Relaxed surfaces of IrPt (P4/nmm)

Miller indices refer to the conventional cell with roughly a = 2.7 Å, c = 23.5 Å. A slab's termination, or an adsorbate's site, needn't be the most stable one. Unless it was free, the lattice is the bulk crystal's, which may come from another functional.

A (001) slab (6 Ir and 6 Pt atoms), relaxed in r2SCAN with the first 6 atoms held:
12
Lattice="2.7387 0 0 0 2.7387 0 0 0 35.8729" pbc="T T F"
Pt 0.685 0.685 5.97
Pt 2.054 2.054 7.934
Pt 0.685 0.685 9.954
Pt 2.054 2.054 12
Ir 0.685 0.685 13.965
Ir 2.054 2.054 15.829
Ir 0.685 0.685 17.753
Ir 2.054 2.054 19.66
Ir 0.685 0.685 21.587
Ir 2.054 2.054 23.456
Pt 0.685 0.685 25.406
Pt 2.054 2.054 27.397

A (001) slab with H2O added as an adsorbate (2 H, 30 Ir, 1 O and 30 Pt atoms), relaxed in r2SCAN with the first 30 atoms held:
63
Lattice="2.7387 5.4773 0 -5.4773 2.7387 0 0 0 35.8729" pbc="T T F"
Pt -3.423 2.054 5.979
Pt -0.685 2.054 5.979
Pt -3.423 4.793 5.979
Pt -0.685 4.793 5.979
Pt 2.054 4.793 5.979
Pt -4.793 3.423 7.97
Pt -2.054 3.423 7.97
Pt 0.685 3.423 7.97
Pt -2.054 6.162 7.97
Pt 0.685 6.162 7.97
Ir -3.423 2.054 9.921
Ir -0.685 2.054 9.921
Ir -3.423 4.793 9.921
Ir -0.685 4.793 9.921
Ir 2.054 4.793 9.921
Ir -4.793 3.423 11.785
Ir -2.054 3.423 11.785
Ir 0.685 3.423 11.785
Ir -2.054 6.162 11.785
Ir 0.685 6.162 11.785
Ir -3.423 2.054 13.709
Ir -0.685 2.054 13.709
Ir -3.423 4.793 13.709
Ir -0.685 4.793 13.709
Ir 2.054 4.793 13.709
Ir -4.793 3.423 15.62
Ir -2.054 3.423 15.62
Ir 0.685 3.423 15.62
Ir -2.054 6.162 15.62
Ir 0.685 6.162 15.62
Ir -3.423 2.054 17.542
Ir -0.684 2.054 17.542
Ir -3.423 4.793 17.542
Ir -0.685 4.792 17.545
Ir 2.054 4.794 17.542
Ir -4.794 3.422 19.41
Ir -2.052 3.427 19.407
Ir 0.684 3.423 19.409
Ir -2.053 6.163 19.41
Ir 0.685 6.162 19.41
Pt -3.422 2.056 21.372
Pt -0.687 2.052 21.37
Pt -3.426 4.795 21.373
Pt -0.688 4.795 21.376
Pt 2.056 4.788 21.374
Pt -4.791 3.425 23.416
Pt -2.054 3.424 23.419
Pt 0.686 3.424 23.419
Pt -2.059 6.162 23.439
Pt 0.689 6.163 23.418
Pt -3.408 2.085 25.441
Pt -0.664 2.059 25.448
Pt -0.666 4.805 25.413
Pt -3.443 4.79 25.464
Pt 2.087 4.819 25.456
Pt -1.984 3.437 27.407
Pt 0.725 3.514 27.424
Pt -2.02 6.156 27.373
Pt 0.685 6.202 27.398
Pt -4.7 3.549 27.53
O -5.037 3.001 29.725
H 2.247 5.471 29.659
H -1.81 7.641 29.762

A (001) slab with H2O added as an adsorbate (2 H, 30 Ir, 1 O and 30 Pt atoms), relaxed in r2SCAN with the first 30 atoms held:
63
Lattice="2.7387 5.4773 0 -5.4773 2.7387 0 0 0 35.8729" pbc="T T F"
Pt -4.793 3.423 5.97
Pt -2.054 3.423 5.97
Pt 0.685 3.423 5.97
Pt -2.054 6.162 5.97
Pt 0.685 6.162 5.97
Pt -3.423 2.054 7.934
Pt -0.685 2.054 7.934
Pt -3.423 4.793 7.934
Pt -0.685 4.793 7.934
Pt 2.054 4.793 7.934
Pt -4.793 3.423 9.954
Pt -2.054 3.423 9.954
Pt 0.685 3.423 9.954
Pt -2.054 6.162 9.954
Pt 0.685 6.162 9.954
Pt -3.423 2.054 12
Pt -0.685 2.054 12
Pt -3.423 4.793 12
Pt -0.685 4.793 12
Pt 2.054 4.793 12
Ir -4.793 3.423 13.965
Ir -2.054 3.423 13.965
Ir 0.685 3.423 13.965
Ir -2.054 6.162 13.965
Ir 0.685 6.162 13.965
Ir -3.423 2.054 15.829
Ir -0.685 2.054 15.829
Ir -3.423 4.793 15.829
Ir -0.685 4.793 15.829
Ir 2.054 4.793 15.829
Ir -4.794 3.424 17.751
Ir -2.055 3.422 17.752
Ir 0.685 3.424 17.751
Ir -2.053 6.161 17.752
Ir 0.685 6.161 17.755
Ir -3.424 2.055 19.662
Ir -0.684 2.054 19.662
Ir -3.424 4.791 19.663
Ir -0.685 4.792 19.661
Ir 2.054 4.791 19.661
Ir -4.792 3.42 21.589
Ir -2.051 3.424 21.587
Ir 0.684 3.42 21.589
Ir -2.057 6.163 21.586
Ir 0.684 6.161 21.592
Ir -3.424 2.049 23.46
Ir -0.683 2.051 23.456
Ir -3.424 4.788 23.459
Ir -0.684 4.788 23.46
Ir 2.054 4.788 23.457
Pt -4.787 3.429 25.415
Pt -2.058 3.432 25.413
Pt 0.692 3.413 25.422
Pt -2.069 6.155 25.415
Pt 0.687 6.162 25.395
Pt -3.431 2.029 27.387
Pt -0.719 2.079 27.413
Pt -0.66 4.794 27.402
Pt 2.066 4.85 27.415
Pt -3.431 4.854 27.472
H -4.136 3.726 29.778
H -2.607 3.808 29.78
O -3.403 4.36 29.774

A (001) slab with NH3 added as an adsorbate (3 H, 30 Ir, 1 N and 30 Pt atoms), relaxed in r2SCAN with the first 30 atoms held:
64
Lattice="2.7387 5.4773 0 -5.4773 2.7387 0 0 0 35.8729" pbc="T T F"
Pt -3.423 2.054 5.979
Pt -0.685 2.054 5.979
Pt -3.423 4.793 5.979
Pt -0.685 4.793 5.979
Pt 2.054 4.793 5.979
Pt -4.793 3.423 7.97
Pt -2.054 3.423 7.97
Pt 0.685 3.423 7.97
Pt -2.054 6.162 7.97
Pt 0.685 6.162 7.97
Ir -3.423 2.054 9.921
Ir -0.685 2.054 9.921
Ir -3.423 4.793 9.921
Ir -0.685 4.793 9.921
Ir 2.054 4.793 9.921
Ir -4.793 3.423 11.785
Ir -2.054 3.423 11.785
Ir 0.685 3.423 11.785
Ir -2.054 6.162 11.785
Ir 0.685 6.162 11.785
Ir -3.423 2.054 13.709
Ir -0.685 2.054 13.709
Ir -3.423 4.793 13.709
Ir -0.685 4.793 13.709
Ir 2.054 4.793 13.709
Ir -4.793 3.423 15.62
Ir -2.054 3.423 15.62
Ir 0.685 3.423 15.62
Ir -2.054 6.162 15.62
Ir 0.685 6.162 15.62
Ir -3.423 2.054 17.547
Ir -0.686 2.055 17.542
Ir -3.424 4.792 17.542
Ir -0.684 4.794 17.542
Ir 2.055 4.793 17.542
Ir -4.792 3.424 19.41
Ir -2.053 3.422 19.41
Ir 0.684 3.423 19.408
Ir -2.053 6.165 19.409
Ir 0.683 6.161 19.41
Pt -0.683 2.048 21.373
Pt -3.426 2.055 21.38
Pt -3.419 4.796 21.37
Pt -0.689 4.79 21.371
Pt 2.05 4.796 21.371
Pt -4.794 3.43 23.429
Pt -2.047 3.419 23.421
Pt 0.685 3.422 23.412
Pt -2.063 6.166 23.423
Pt 0.68 6.152 23.423
Pt -3.417 2.06 25.413
Pt -3.421 4.823 25.448
Pt -0.658 2.065 25.45
Pt -0.67 4.78 25.453
Pt 2.027 4.782 25.469
Pt -4.776 3.418 27.385
Pt -2.063 3.445 27.39
Pt -1.999 6.17 27.411
Pt 0.71 6.223 27.419
Pt 0.753 3.498 27.584
N 0.498 3.245 29.644
H -0.21 2.531 29.787
H 0.195 4.124 30.048
H 1.376 2.947 30.053

A (001) slab with NH3 added as an adsorbate (3 H, 30 Ir, 1 N and 30 Pt atoms), relaxed in r2SCAN with the first 30 atoms held:
64
Lattice="2.7387 5.4773 0 -5.4773 2.7387 0 0 0 35.8729" pbc="T T F"
Pt -4.793 3.423 5.97
Pt -2.054 3.423 5.97
Pt 0.685 3.423 5.97
Pt -2.054 6.162 5.97
Pt 0.685 6.162 5.97
Pt -3.423 2.054 7.934
Pt -0.685 2.054 7.934
Pt -3.423 4.793 7.934
Pt -0.685 4.793 7.934
Pt 2.054 4.793 7.934
Pt -4.793 3.423 9.954
Pt -2.054 3.423 9.954
Pt 0.685 3.423 9.954
Pt -2.054 6.162 9.954
Pt 0.685 6.162 9.954
Pt -3.423 2.054 12
Pt -0.685 2.054 12
Pt -3.423 4.793 12
Pt -0.685 4.793 12
Pt 2.054 4.793 12
Ir -4.793 3.423 13.965
Ir -2.054 3.423 13.965
Ir 0.685 3.423 13.965
Ir -2.054 6.162 13.965
Ir 0.685 6.162 13.965
Ir -3.423 2.054 15.829
Ir -0.685 2.054 15.829
Ir -3.423 4.793 15.829
Ir -0.685 4.793 15.829
Ir 2.054 4.793 15.829
Ir -4.791 3.423 17.751
Ir -2.054 3.423 17.753
Ir 0.683 3.425 17.751
Ir -2.055 6.16 17.751
Ir 0.686 6.164 17.751
Ir -3.424 2.053 19.661
Ir -0.683 2.053 19.661
Ir -3.424 4.794 19.661
Ir -0.683 4.794 19.661
Ir 2.054 4.793 19.66
Ir -4.794 3.426 21.586
Ir -2.054 3.424 21.593
Ir 0.686 3.421 21.586
Ir -2.05 6.164 21.585
Ir 0.683 6.161 21.587
Ir -0.689 2.046 23.455
Ir -3.43 2.058 23.454
Ir -3.42 4.797 23.454
Ir -0.679 4.788 23.454
Ir 2.054 4.792 23.456
Pt -4.811 3.415 25.422
Pt -2.053 3.424 25.391
Pt 0.699 3.427 25.414
Pt 0.691 6.148 25.42
Pt -2.058 6.178 25.414
Pt -3.385 2.05 27.406
Pt -0.671 2.101 27.412
Pt -3.427 4.766 27.396
Pt -0.717 4.808 27.402
Pt 2.069 4.819 27.517
N 1.986 4.674 29.62
H 1.212 4.066 29.862
H 1.838 5.602 30
H -2.619 7.025 29.96
